Relaxed surfaces of Mo3Se4 (R-3)

Miller indices refer to the conventional cell with roughly a = 9.5 Å, c = 11.2 Å. A slab's termination, or an adsorbate's site, needn't be the most stable one. Unless it was free, the lattice is the bulk crystal's, which may come from another functional.

A (4-1-32) slab (30 Mo and 40 Se atoms), relaxed in r2SCAN+rVV10:
70
Lattice="6.6908 0 0 0.763 20.9626 0 0 0 28.9472" pbc="T T F"
Se 2.952 13.935 7.358
Se 6.215 14.296 8.461
Mo 4.081 15.717 8.742
Se 2.001 17.081 8.934
Se 3.224 20.4 9.33
Mo 4.096 13.144 9.453
Mo 1.864 14.635 9.686
Se 5.412 17.397 10.105
Se 1.978 12.153 10.297
Se 6.479 20.861 10.417
Mo 3.559 1.237 10.734
Mo 5.441 14.95 10.9
Se 1.479 2.601 10.989
Mo 3.178 16.43 11.106
Se 5.449 12.451 11.434
Mo 4.416 19.55 11.392
Se 2.585 5.845 11.545
Mo 1.382 0.12 11.61
Mo 3.275 13.778 11.866
Se 1.132 15.154 12.088
Se 4.866 2.913 12.156
Se 2.2 18.605 12.252
Se 5.9 6.305 12.66
Mo 4.948 0.428 12.865
Mo 3.73 7.607 12.958
Mo 2.666 1.863 13.109
Se 4.457 15.678 13.173
Se 1.624 8.939 13.281
Se 5.724 18.884 13.435
Mo 3.833 4.981 13.571
Mo 1.574 6.426 13.838
Se 2.719 12.089 13.796
Mo 3.57 20.169 13.846
Se 0.628 0.526 14.047
Se 5.044 9.253 14.44
Se 1.647 3.925 14.507
Se 6.063 12.652 14.9
Mo 5.117 6.752 15.11
Mo 3.884 13.972 15.101
Se 3.972 1.09 15.151
Mo 2.858 8.198 15.376
Se 1.73 15.257 15.512
Se 5.067 4.24 15.667
Mo 4.025 11.316 15.838
Se 2.997 18.463 15.774
Mo 2.961 5.571 15.99
Mo 1.743 12.75 16.083
Se 0.791 6.873 16.287
Se 5.254 15.536 16.695
Se 1.825 10.266 16.791
Se 6.322 18.987 16.86
Mo 4.179 20.363 17.081
Mo 5.309 13.058 17.337
Se 4.106 7.334 17.402
Se 1.242 0.728 17.513
Mo 3.038 14.591 17.555
Mo 4.276 17.712 17.841
Se 5.212 10.578 17.958
Mo 2.013 19.192 18.047
Mo 3.132 11.941 18.213
Se 0.975 13.28 18.531
Se 4.713 1.026 18.651
Se 2.042 16.744 18.842
Mo 5.59 19.506 19.261
Mo 2.595 0.034 19.494
Se 4.23 13.742 19.617
Se 5.452 17.06 20.013
Mo 3.373 18.424 20.205
Se 1.239 19.845 20.486
Se 4.502 20.206 21.589

A (31-42) slab (30 Mo and 40 Se atoms), relaxed in r2SCAN+rVV10:
70
Lattice="6.6908 0 0 -0.763 20.9626 0 0 0 27.8396" pbc="T T F"
Se 3.304 20.831 7.382
Se 4.3 17.395 7.494
Mo 2.181 18.632 7.861
Se 0.054 20.097 8.29
Se 0.821 16.602 8.385
Mo 4.406 19.258 9.237
Se 3.583 14.406 9.396
Se 4.469 11.005 9.54
Mo 2.191 20.644 9.632
Mo 2.999 16.97 9.715
Mo 2.32 12.268 9.948
Mo 0.831 18.412 10.17
Se 1.018 10.183 10.424
Se 0.261 13.731 10.357
Se 5.031 0.271 10.872
Se 5.142 17.533 10.985
Mo 4.594 12.866 11.275
Se 3.746 7.993 11.533
Mo 3.097 19.043 11.515
Mo 3.175 10.58 11.747
Mo 2.384 14.307 11.709
Se 4.671 4.574 11.797
Se 0.856 20.403 11.786
Se 1.816 16.899 12.018
Mo 2.506 5.844 12.122
Mo 0.995 12.016 12.192
Se 0.432 7.311 12.494
Se 1.209 3.774 12.697
Se 5.32 11.13 13.024
Se 4.563 14.761 12.962
Mo 4.75 6.502 13.452
Mo 3.284 12.663 13.581
Se 3.926 1.661 13.781
Mo 2.541 7.94 13.847
Se 1.04 13.915 13.878
Mo 3.387 4.236 13.993
Se 4.125 19.225 13.962
Se 2.002 10.515 14.059
Mo 1.881 20.477 14.258
Mo 1.178 5.675 14.387
Se 0.608 1.047 14.816
Se 0.602 18.378 14.878
Se 4.718 8.403 15.143
Se 5.496 4.866 15.345
Mo 4.933 0.16 15.648
Mo 3.421 6.333 15.718
Se 3.349 16.24 15.822
Se 1.257 7.603 16.043
Mo 2.753 1.597 16.093
Se 4.309 12.736 16.053
Mo 2.781 18.832 16.131
Se 2.182 4.183 16.307
Mo 2.068 14.097 16.325
Mo 0.57 20.274 16.564
Se 0.023 15.606 16.854
Se 0.897 11.906 16.967
Se 4.91 1.993 17.416
Se 4.904 19.408 17.482
Mo 4.333 14.727 17.67
Mo 2.845 20.872 17.891
Mo 2.166 16.17 18.125
Mo 2.974 12.495 18.207
Se 1.459 1.172 18.3
Se 1.581 18.733 18.444
Mo 0.759 13.882 18.603
Se 5.11 13.043 19.549
Se 4.344 16.538 19.455
Mo 2.984 14.508 19.978
Se 0.864 15.744 20.345
Se 1.861 12.309 20.458

A (3-1-24) slab (30 Mo and 40 Se atoms), relaxed in r2SCAN+rVV10:
70
Lattice="6.6908 0 0 -0.3815 21.335 0 0 0 28.1559" pbc="T T F"
Se 4.326 21.015 7.235
Se 0.961 19.879 7.47
Mo 2.569 0.568 8.336
Mo 3.035 19.519 8.837
Se 3.837 2.628 9.087
Se 4.537 6.192 9.327
Se 0.497 1.523 9.459
Se 1.086 5.014 9.532
Mo 4.81 0.309 9.729
Mo 0.854 20.403 9.989
Se 5.193 19.205 10.192
Mo 2.38 6.989 10.411
Se 1.958 18.061 10.567
Mo 3.225 4.555 10.83
Mo 2.6 1.234 10.923
Se 3.654 9.039 11.221
Se 4.289 12.576 11.47
Mo 3.078 20.117 11.54
Se 0.312 7.911 11.568
Se 0.831 11.368 11.708
Mo 4.645 6.692 11.816
Mo 1.045 5.447 12.038
Se 4.81 0.832 12.198
Se 5.371 4.247 12.207
Mo 2.125 13.374 12.52
Se 0.865 20.984 12.459
Se 2.103 3.125 12.67
Mo 2.419 7.582 13.009
Mo 3.017 10.958 12.99
Se 3.351 15.432 13.383
Mo 3.331 5.165 13.576
Se 4.095 18.922 13.644
Se 0.047 14.287 13.704
Se 0.538 17.689 13.876
Mo 4.366 13.078 13.958
Mo 0.799 11.835 14.198
Se 4.627 7.224 14.28
Se 1.069 5.991 14.512
Se 5.118 10.626 14.452
Mo 1.834 19.748 14.58
Se 1.814 9.481 14.773
Mo 2.746 17.331 15.147
Mo 2.148 13.955 15.165
Se 3.444 0.453 15.486
Mo 3.04 11.539 15.636
Se 4.3 3.929 15.697
Se -0.207 20.666 15.949
Se 0.737 2.746 15.958
Mo 4.12 19.466 16.118
Mo 0.52 18.221 16.34
Se 4.334 13.545 16.448
Mo 2.087 4.796 16.616
Se 4.853 17.002 16.588
Se 0.876 12.337 16.686
Se 1.511 15.873 16.934
Mo 2.946 2.344 17.233
Mo 1.939 20.358 17.326
Se 3.207 6.852 17.589
Mo 2.785 17.924 17.745
Se -0.028 5.708 17.963
Mo 4.311 4.51 18.166
Mo 0.736 3.269 18.427
Se 4.079 19.899 18.623
Se 5.05 2.054 18.696
Se 0.628 18.721 18.828
Se 1.709 0.95 19.069
Mo 2.13 5.394 19.319
Mo 2.978 3.01 19.82
Se 4.204 5.034 20.686
Se 0.839 3.898 20.921

A (21-34) slab (30 Mo and 40 Se atoms), relaxed in r2SCAN+rVV10:
70
Lattice="6.6908 0 0 0.3815 21.335 0 0 0 27.7216" pbc="T T F"
Se 1.88 20.651 7.386
Se 2.881 17.096 7.736
Mo 3.968 19.348 7.9
Se 4.864 0.21 8.175
Se 6.133 18.09 8.443
Se 1.659 14.145 9.275
Mo 1.799 18.912 9.296
Mo 3.104 21.165 9.519
Se 2.645 10.604 9.758
Mo 3.743 12.881 9.853
Mo 4.023 17.527 9.966
Se 5.055 15.07 10.051
Mo 5.361 19.877 10.139
Se 5.903 11.633 10.372
Se 1.041 20.798 10.954
Mo 1.572 12.478 11.211
Se 1.835 17.26 11.241
Mo 2.846 14.779 11.429
Se 1.439 7.678 11.457
Se 3.986 0.445 11.611
Mo 3.145 19.458 11.588
Mo 3.85 11.124 11.933
Se 2.407 4.176 12.041
Mo 3.545 6.442 12.042
Se 5.351 18.199 12.031
Mo 5.129 13.471 12.067
Se 4.856 8.645 12.175
Se 5.708 5.233 12.62
Se 0.811 14.244 12.958
Se 1.627 10.839 13.174
Mo 1.383 6.073 13.461
Mo 2.664 8.414 13.559
Mo 2.976 13.027 13.563
Se 4.121 15.337 13.559
Se 1.161 1.398 13.725
Se 5.148 11.797 13.997
Mo 3.333 0.167 14.159
Mo 3.646 4.781 14.162
Se 2.57 19.192 14.162
Mo 4.926 7.122 14.26
Se 4.682 2.355 14.547
Se 5.879 20.285 14.763
Se 0.601 7.962 15.101
Se 1.453 4.549 15.547
Mo 2.764 6.752 15.68
Se 3.902 9.018 15.681
Se 1.34 16.331 15.691
Mo 1.561 21.059 15.654
Mo 2.46 2.071 15.788
Se 2.323 12.749 16.111
Mo 3.546 15.072 16.133
Se 4.87 5.516 16.265
Mo 3.845 19.751 16.293
Mo 4.737 0.717 16.511
Se 4.856 17.27 16.48
Se 5.65 13.731 16.767
Se 0.406 1.562 17.35
Mo 1.33 14.653 17.582
Se 1.636 19.46 17.671
Mo 2.668 17.003 17.755
Mo 2.566 0.313 17.869
Se 3.664 2.59 17.964
Mo 3.586 13.364 18.203
Mo 4.892 15.618 18.425
Se 5.032 20.384 18.447
Se 0.557 16.44 19.278
Se 1.445 12.985 19.546
Mo 2.723 15.181 19.822
Se 3.809 17.433 19.985
Se 4.811 13.879 20.335

A (5-2-31) slab (36 Mo and 48 Se atoms), relaxed in r2SCAN+rVV10:
84
Lattice="6.6908 0 0 0.9537 23.7854 0 0 0 30.0416" pbc="T T F"
Se 3.135 15.361 7.343
Se 6.399 15.429 8.503
Mo 4.266 16.736 9.13
Se 2.827 6.705 9.222
Mo 4.279 14.067 9.171
Se 2.158 12.898 9.739
Se 2.189 18.012 9.663
Mo 2.05 15.453 9.77
Se 6.079 6.694 10.39
Se 5.63 12.896 10.917
Se 5.6 18.018 10.871
Se 3.44 21.148 10.885
Mo 3.955 5.278 10.953
Mo 5.625 15.449 11.027
Mo 3.941 7.952 11.11
Se 1.846 4.067 11.436
Mo 3.364 16.831 11.596
Mo 1.723 6.613 11.657
Se 1.858 9.175 11.702
Mo 3.456 14.072 11.665
Se 6.688 21.3 12.054
Se 1.315 15.355 12.228
Se 5.307 3.992 12.61
Mo 4.621 19.784 12.657
Mo 4.536 22.519 12.711
Mo 5.3 6.531 12.907
Se 5.262 9.105 12.958
Se 2.893 11.961 13.11
Se 2.4 18.654 13.25
Mo 2.361 21.21 13.26
Se 2.453 23.771 13.31
Mo 3.142 5.117 13.45
Se 4.635 15.579 13.411
Mo 3.03 7.862 13.572
Se 0.99 6.329 14.09
Se 6.235 12.216 14.318
Se 5.927 18.607 14.464
Se 5.848 23.754 14.541
Mo 5.919 21.173 14.554
Se 2.556 2.9 14.752
Mo 4.198 10.688 14.874
Mo 4.063 13.447 14.856
Mo 3.772 19.741 15.186
Mo 3.637 22.5 15.167
Se 4.325 6.503 15.289
Se 1.988 9.435 15.501
Mo 1.916 12.015 15.488
Se 1.908 14.581 15.577
Se 1.6 20.972 15.724
Se 5.892 3.074 15.951
Mo 3.852 1.541 16.47
Mo 3.74 4.286 16.592
Se 3.2 17.609 16.63
Se 5.382 9.418 16.732
Mo 5.475 11.978 16.781
Se 5.435 14.535 16.792
Se 4.942 21.227 16.931
Se 1.62 0.298 17.083
Mo 1.582 2.872 17.135
Mo 3.299 10.669 17.331
Se 1.575 5.411 17.431
Mo 3.214 13.404 17.385
Se 6.52 17.833 17.814
Se 1.147 11.889 17.987
Se 5.023 0.228 18.339
Mo 5.158 2.79 18.385
Mo 4.471 16.357 18.445
Mo 4.38 19.116 18.377
Se 5.036 5.336 18.605
Mo 2.941 1.451 18.931
Mo 2.211 17.74 19.014
Mo 2.927 4.125 19.089
Se 2.206 20.292 19.125
Se 4.396 12.04 19.157
Se 2.235 15.171 19.171
Se 0.803 2.709 19.652
Mo 5.785 17.736 20.271
Se 5.677 20.291 20.303
Se 5.646 15.176 20.378
Se 4.055 2.698 20.819
Mo 3.569 16.452 20.912
Mo 3.557 19.122 20.871
Se 1.436 17.759 21.539
Se 4.701 17.827 22.699

A (11-20) slab (18 Mo and 24 Se atoms), relaxed in r2SCAN+rVV10:
42
Lattice="6.6908 0 0 -0.3815 9.3186 0 0 0 30.1169" pbc="T T F"
Se 4.061 0.637 7.284
Se 0.808 0.427 8.432
Mo 2.543 8.26 8.751
Se 4.662 6.986 9.021
Mo 2.938 1.542 9.357
Mo 5.152 0.145 9.654
Se 5.019 2.66 10.161
Se 1.199 6.702 10.172
Mo 1.205 9.155 10.888
Mo 3.37 7.658 11.177
Se 1.614 2.361 11.376
Mo 3.86 1.045 11.77
Se 5.516 8.761 12.01
Se 3.922 5.269 12.094
Se 2.202 8.721 13.232
Se 0.623 5.239 13.307
Mo 2.629 3.609 13.529
Se 4.878 2.361 13.825
Mo 2.778 6.316 14.165
Mo 4.949 4.832 14.436
Se 1.371 2.022 15.03
Se 4.938 7.296 15.087
Mo 1.361 4.486 15.681
Mo 3.532 3.002 15.952
Se 1.432 6.958 16.292
Mo 3.681 5.709 16.588
Se 5.687 4.079 16.81
Se 4.107 0.598 16.885
Se 2.388 4.05 18.023
Se 0.793 0.558 18.107
Mo 2.449 8.274 18.347
Se 4.695 6.957 18.741
Mo 2.939 1.661 18.94
Mo 5.104 0.164 19.229
Se 5.111 2.617 19.945
Se 1.29 6.659 19.956
Mo 1.158 9.173 20.462
Mo 3.372 7.776 20.76
Se 1.647 2.332 21.096
Mo 3.766 1.059 21.366
Se 5.502 8.892 21.685
Se 2.248 8.681 22.833

A (32-51) slab (36 Mo and 48 Se atoms), relaxed in r2SCAN+rVV10:
84
Lattice="6.6908 0 0 -0.9537 23.7854 0 0 0 29.5535" pbc="T T F"
Se 4.044 0.405 7.355
Se 4.088 20.911 8.382
Mo 1.965 22.198 8.406
Se -0.16 23.72 8.424
Se 3.664 9.357 9.193
Se 0.611 20.378 9.458
Mo 2.926 0.825 9.571
Mo 4.189 23.173 9.56
Se 4.655 6.099 10.324
Mo 2.541 7.4 10.3
Se 0.414 8.924 10.282
Se 5.004 1.73 10.604
Mo 2.789 21.093 10.636
Mo 0.619 22.603 10.689
Se 3.404 18.532 10.992
Se 1.189 5.604 11.39
Mo 4.765 8.396 11.433
Mo 2.554 9.844 11.398
Se 1.591 1.169 11.714
Se 4.928 21.983 11.709
Mo 2.883 23.577 11.816
Se 4.279 15.279 12.059
Mo 2.139 16.627 12.104
Se 0.078 18.136 12.104
Se 4.624 10.782 12.402
Mo 3.363 6.351 12.574
Mo 1.196 7.865 12.571
Se 1.609 21.64 12.873
Se 3.889 3.848 13.019
Se 0.85 14.727 13.113
Mo 4.407 17.553 13.211
Mo 2.201 19.059 13.243
Se 1.222 10.247 13.532
Se 5.504 7.266 13.617
Mo 3.467 8.877 13.664
Se 4.873 0.655 14.107
Mo 2.62 1.913 14.063
Se 0.593 3.568 14.189
Mo 2.995 15.459 14.292
Mo 0.816 16.977 14.326
Se 4.389 19.839 14.319
Se 2.172 6.996 14.788
Se 3.565 12.918 14.765
Se 1.348 0.075 15.235
Mo 4.922 2.937 15.227
Mo 2.742 4.455 15.262
Se 5.144 16.346 15.364
Se 0.864 19.259 15.447
Mo 3.118 18.001 15.49
Mo 2.27 11.037 15.889
Se 0.233 12.648 15.937
Se 4.515 9.667 16.021
Mo 3.536 0.855 16.31
Mo 1.33 2.36 16.343
Se 4.887 5.187 16.441
Se 1.848 16.066 16.534
Se 3.175 22.06 16.68
Mo 4.541 12.049 16.983
Mo 2.374 13.563 16.98
Se 1.113 9.132 17.152
Se 5.659 1.778 17.449
Mo 3.599 3.287 17.449
Se 1.458 4.635 17.494
Mo 1.9 20.122 17.737
Se 4.146 18.745 17.84
Se -0.145 21.716 17.845
Mo 0.972 11.518 18.12
Mo 3.183 10.07 18.156
Se 4.548 14.31 18.163
Se 2.333 1.382 18.562
Se 0.733 18.184 18.95
Mo 4.164 21.097 18.865
Mo 1.994 22.606 18.918
Se 1.082 13.815 19.23
Se 5.323 10.99 19.271
Mo 3.196 12.514 19.254
Mo 2.811 19.089 19.983
Mo 0.594 20.526 19.994
Se 4.173 23.321 20.096
Se 2.073 10.557 20.361
Se 4.943 19.979 21.13
Mo 2.818 21.501 21.148
Se 0.696 22.788 21.172
Se 1.694 19.509 22.199

A (3-2-15) slab (36 Mo and 48 Se atoms), relaxed in r2SCAN+rVV10:
84
Lattice="6.6908 0 0 -0.1907 24.4387 0 0 0 28.9207" pbc="T T F"
Se 1.53 0.333 7.253
Se 4.896 1.495 7.314
Mo 3.414 24.072 8.479
Mo 2.758 2.069 8.607
Se 1.358 15.521 9.074
Se 4.724 16.675 9.173
Se 5.577 23.427 9.7
Mo 1.429 0.19 9.823
Se 2.345 22.22 9.787
Mo 5.002 1.462 9.885
Se 0.687 2.7 9.938
Se 4.023 3.87 9.86
Mo 3.43 14.778 10.28
Mo 2.584 17.216 10.481
Se 1.235 6.069 10.889
Se 4.674 7.28 10.988
Mo 3.47 23.963 11.243
Mo 2.789 2.046 11.276
Se 2.356 12.89 11.535
Se 5.59 14.094 11.493
Mo 1.258 15.292 11.638
Mo 4.828 16.56 11.738
Se 0.508 17.796 11.818
Se 3.844 18.969 11.803
Mo 3.381 5.296 12.029
Mo 2.52 7.757 12.236
Se 1.447 0.109 12.36
Se 5.001 1.35 12.407
Se 0.97 20.992 12.881
Mo 3.478 14.597 13.039
Se 4.515 22.267 12.966
Mo 2.6 17.101 13.152
Se 5.523 4.65 13.277
Se 2.253 3.436 13.438
Mo 1.202 5.835 13.421
Mo 4.789 7.106 13.52
Se 0.453 8.345 13.6
Se 3.768 9.533 13.564
Mo 3.179 20.337 14.007
Mo 2.254 22.815 14.093
Se 1.261 15.151 14.173
Se 4.823 16.395 14.248
Se 0.915 11.596 14.673
Se 4.477 12.841 14.748
Mo 3.483 5.177 14.828
Mo 2.558 7.655 14.914
Se 5.284 19.647 15.32
Se 1.969 18.458 15.357
Mo 0.948 20.886 15.4
Se 3.675 0.117 15.482
Mo 4.535 22.157 15.499
Se 0.214 23.342 15.644
Mo 3.137 10.891 15.769
Mo 2.259 13.395 15.882
Se 1.222 5.725 15.955
Se 4.767 7 16.04
Se 0.927 2.203 16.514
Se 4.48 3.444 16.561
Mo 3.217 20.235 16.684
Mo 2.356 22.696 16.892
Se 1.893 9.023 17.118
Se 5.229 10.196 17.103
Mo 0.909 11.432 17.183
Mo 4.479 12.7 17.283
Se 0.147 13.898 17.428
Se 3.381 15.102 17.385
Mo 3.139 1.507 17.644
Mo 2.267 4.029 17.677
Se 1.063 20.712 17.933
Se 4.503 21.923 18.032
Mo 3.153 10.775 18.44
Mo 2.307 13.214 18.641
Se 5.241 0.854 18.983
Mo 0.926 2.091 19.036
Mo 4.499 3.363 19.097
Se 3.392 5.772 19.134
Se 1.714 24.122 19.061
Se 0.161 4.565 19.22
Se 1.013 11.317 19.748
Se 4.38 12.471 19.847
Mo 3.17 1.484 20.314
Mo 2.323 3.919 20.442
Se 1.032 2.059 21.607
Se 4.398 3.22 21.668

A (01-12) slab (18 Mo and 24 Se atoms), relaxed in r2SCAN+rVV10:
42
Lattice="6.6908 0 0 0 9.5962 0 0 0 29.1887" pbc="T T F"
Se 1.513 0.07 7.248
Se 4.872 1.208 7.55
Mo 3.59 8.729 8.301
Mo 2.735 1.487 8.931
Se 2.528 6.638 9.203
Se 5.755 7.848 9.358
Mo 1.424 8.975 9.732
Mo 4.988 0.623 10.054
Se 0.668 1.815 10.37
Se 3.994 2.988 10.521
Mo 3.651 8.047 10.982
Mo 2.768 0.904 11.545
Se 1.18 4.813 11.96
Se 1.44 8.387 12.208
Se 4.699 6.04 12.314
Se 4.982 0.011 12.503
Mo 3.351 3.922 12.933
Mo 2.441 6.324 13.563
Se 2.215 1.825 13.956
Se 5.498 3.062 14.004
Mo 1.167 4.164 14.407
Mo 4.761 5.432 14.782
Se 0.43 6.534 15.184
Se 3.712 7.771 15.233
Mo 3.487 3.273 15.626
Mo 2.577 5.674 16.256
Se 0.946 9.585 16.685
Se 1.229 3.557 16.875
Se 4.488 1.209 16.981
Se 4.748 4.783 17.228
Mo 3.16 8.693 17.644
Mo 2.277 1.549 18.207
Se 1.934 6.608 18.667
Se 5.26 7.781 18.819
Mo 0.94 8.973 19.134
Mo 4.504 0.621 19.457
Se 0.173 1.749 19.831
Se 3.4 2.959 19.986
Mo 3.193 8.109 20.257
Mo 2.338 0.867 20.888
Se 1.056 8.388 21.639
Se 4.415 9.526 21.941

A (12-35) slab (36 Mo and 48 Se atoms), relaxed in r2SCAN+rVV10:
84
Lattice="6.6908 0 0 0.1907 24.4387 0 0 0 28.9207" pbc="T T F"
Se 1.713 24.411 7.367
Se 4.892 1.019 7.923
Mo 3.799 23.264 8.173
Se 2.708 21.04 8.542
Se 5.962 22.161 9.006
Se 1.529 9.003 9.145
Mo 2.748 0.974 9.32
Se 4.891 10.067 9.631
Mo 1.626 23.174 9.633
Mo 3.608 7.888 10.016
Mo 5.191 24.304 10.226
Se 2.542 5.674 10.551
Mo 3.843 21.979 10.612
Se 1.454 18.521 10.743
Se 0.681 0.959 10.796
Se 5.774 6.834 10.904
Mo 2.758 10.107 11.039
Se 4.018 2.06 11.209
Se 4.847 19.592 11.267
Mo 1.448 7.884 11.466
Mo 3.53 17.428 11.619
Mo 2.973 24.241 11.729
Se 1.655 22.031 11.914
Mo 5.01 9.052 11.992
Se 2.444 15.192 12.1
Se 5.683 16.332 12.435
Mo 3.679 6.768 12.535
Se 0.686 10.184 12.501
Se 5.181 23.112 12.455
Mo 2.641 19.658 12.683
Se 4.006 11.302 12.881
Se 1.176 3.467 13.021
Mo 1.353 17.385 13.025
Mo 2.781 9.073 13.515
Se 4.729 4.619 13.605
Mo 4.916 18.548 13.617
Mo 3.361 2.403 13.745
Se 1.46 6.884 13.806
Mo 3.637 16.239 14.08
Se 2.209 0.171 14.293
Se 4.998 8.068 14.308
Se 0.598 19.526 14.283
Se 5.521 1.36 14.637
Se 1.12 12.818 14.613
Se 3.909 20.715 14.627
Mo 2.482 4.646 14.841
Se 4.658 14.001 15.114
Mo 2.758 18.482 15.176
Mo 1.203 2.338 15.303
Se 1.39 16.266 15.316
Mo 3.338 11.813 15.406
Mo 4.766 3.501 15.896
Se 4.942 17.419 15.9
Se 2.113 9.583 16.04
Mo 3.477 1.227 16.238
Se 5.433 10.702 16.42
Mo 2.439 14.117 16.386
Se 0.435 4.554 16.485
Se 1.129 22.212 16.466
Se 3.675 5.694 16.821
Mo 1.109 11.833 16.929
Se 4.654 23.293 17.007
Mo 3.337 21.084 17.192
Mo 2.589 3.457 17.301
Mo 4.67 13.001 17.455
Se 1.272 1.293 17.653
Se 2.101 18.825 17.712
Mo 3.361 10.778 17.882
Se 0.345 14.051 18.017
Se 5.437 19.926 18.125
Se 4.665 2.365 18.178
Mo 2.466 23.345 18.309
Se 3.576 15.212 18.369
Mo 1.118 21.02 18.695
Mo 2.511 12.997 18.905
Se 1.228 10.818 19.29
Mo 4.683 22.15 19.288
Mo 3.371 19.912 19.601
Se 4.59 11.882 19.776
Se 0.348 23.163 19.915
Se 3.602 24.284 20.378
Mo 2.51 22.06 20.747
Se 1.227 19.866 20.998
Se 4.596 20.913 21.554

A (11-23) slab (24 Mo and 32 Se atoms), relaxed in r2SCAN+rVV10:
56
Lattice="6.6908 0 0 0.1907 15.1295 0 0 0 28.4787" pbc="T T F"
Se 1.705 14.672 7.347
Se 4.879 0.54 8.001
Mo 3.793 13.456 8.044
Se 2.702 11.205 8.206
Se 5.955 12.286 8.766
Mo 2.738 0.358 9.383
Mo 1.622 13.225 9.486
Se 1.466 8.504 10.148
Mo 5.183 14.3 10.185
Mo 3.843 11.949 10.351
Se 4.864 9.524 10.783
Se 0.672 0.202 10.854
Mo 3.549 7.334 10.905
Se 2.464 5.056 11.149
Se 4 1.269 11.365
Se 5.707 6.168 11.593
Se 1.655 11.875 11.651
Mo 2.966 14.098 11.677
Mo 2.654 9.439 12.189
Mo 1.381 7.131 12.301
Se 5.171 12.91 12.298
Mo 4.938 8.237 13.012
Mo 3.667 5.897 13.219
Se 1.167 2.504 13.303
Se 0.617 9.14 13.772
Mo 3.341 1.376 13.922
Se 4.694 3.595 14.005
Se 3.921 10.3 14.22
Se 2.388 14.22 14.258
Se 1.425 5.795 14.474
Mo 2.778 8.014 14.557
Se 5.501 0.25 14.707
Se 4.952 6.886 15.176
Mo 2.451 3.493 15.26
Mo 1.181 1.153 15.467
Mo 4.738 2.259 16.177
Se 1.138 11.61 16.181
Mo 3.655 15.08 16.29
Mo 3.343 10.422 16.801
Se 4.654 12.644 16.828
Se 0.412 3.222 16.886
Se 2.118 8.121 17.114
Se 3.655 4.334 17.33
Mo 2.569 2.056 17.574
Se 5.446 9.188 17.624
Se 1.445 14.996 17.695
Mo 2.466 12.57 18.127
Se 4.652 0.886 18.331
Mo 1.126 10.219 18.294
Mo 4.687 11.295 18.993
Mo 3.381 9.032 19.096
Se 0.354 12.233 19.713
Se 3.607 13.315 20.272
Mo 2.517 11.064 20.435
Se 1.239 8.85 20.477
Se 4.604 9.848 21.132

A (41-50) slab (36 Mo and 48 Se atoms), relaxed in r2SCAN+rVV10:
84
Lattice="11.2536 0 0 -3.7512 14.6584 0 0 0 29.4451" pbc="T T F"
Se -0.757 11.175 7.351
Se 8.531 8.341 8.115
Mo 8.377 10.774 8.709
Se 10.341 1.774 9.137
Mo -0.689 9.361 9.212
Se -2.855 13.295 9.249
Mo -0.774 11.915 9.791
Se 6.299 10.486 10.047
Se 4.689 13.525 9.962
Se 1.323 10.563 10.151
Mo 8.284 1.292 10.512
Mo 8.299 8.98 10.669
Se 6.592 6.974 10.87
Se 8.325 3.837 11.039
Se -0.821 7.613 10.995
Mo 6.781 14.546 10.995
Mo 8.283 11.566 11.259
Mo 10.429 2.474 11.562
Se 4.626 4.19 11.694
Mo -0.7 10.127 11.713
Se 6.231 1.055 11.916
Se 1.274 1.188 11.957
Se -0.876 12.709 12.205
Mo 4.519 6.632 12.315
Mo 4.491 14.195 12.48
Mo 6.739 5.151 12.751
Se 2.826 12.225 12.778
Se 4.596 9.136 12.862
Se 6.602 12.821 12.886
Mo 8.253 2.118 13.054
Se 8.465 9.768 13.108
Mo 6.729 7.752 13.347
Mo 10.533 0.693 13.493
Se 0.956 9.345 13.613
Se 2.443 6.318 13.68
Se 8.769 6.277 13.772
Se 10.352 3.272 13.98
Mo 4.452 4.816 14.206
Mo 0.721 11.849 14.157
Se 2.797 2.774 14.516
Mo 3.036 10.403 14.634
Se 6.558 3.424 14.65
Mo 4.467 7.397 14.811
Se 0.945 14.376 14.795
Se 8.456 0.367 14.929
Mo 3.051 12.983 15.239
Mo 6.782 5.951 15.288
Se -2.85 14.528 15.465
Se -1.266 11.522 15.673
Se 6.546 8.454 15.832
Se 5.059 11.481 15.765
Mo 0.721 2.448 15.952
Mo 0.774 10.047 16.098
Se -0.963 8.032 16.337
Mo 3.001 1.023 16.391
Se 0.901 4.978 16.559
Se 2.906 8.663 16.583
Se 4.676 5.575 16.667
Mo 0.763 12.649 16.694
Mo 3.011 3.605 16.965
Mo 2.984 11.167 17.13
Se 8.378 5.09 17.24
Se 9.98 1.953 17.488
Se 5.023 2.086 17.529
Mo 8.203 7.673 17.732
Se 2.876 13.61 17.751
Mo 0.824 0.667 17.884
Mo -0.781 6.233 18.186
Mo 0.722 3.253 18.45
Se 8.323 10.187 18.45
Se -0.822 13.963 18.406
Se 0.91 10.826 18.575
Mo -0.796 8.82 18.776
Mo 2.969 1.849 18.933
Se 6.18 7.236 19.294
Se 1.203 7.314 19.398
Se 2.813 4.275 19.483
Mo 8.276 5.884 19.654
Se -0.896 4.504 20.196
Mo 8.191 8.438 20.233
Se 0.913 1.367 20.309
Mo -0.874 7.026 20.736
Se -1.029 9.458 21.33
Se 8.259 6.624 22.094
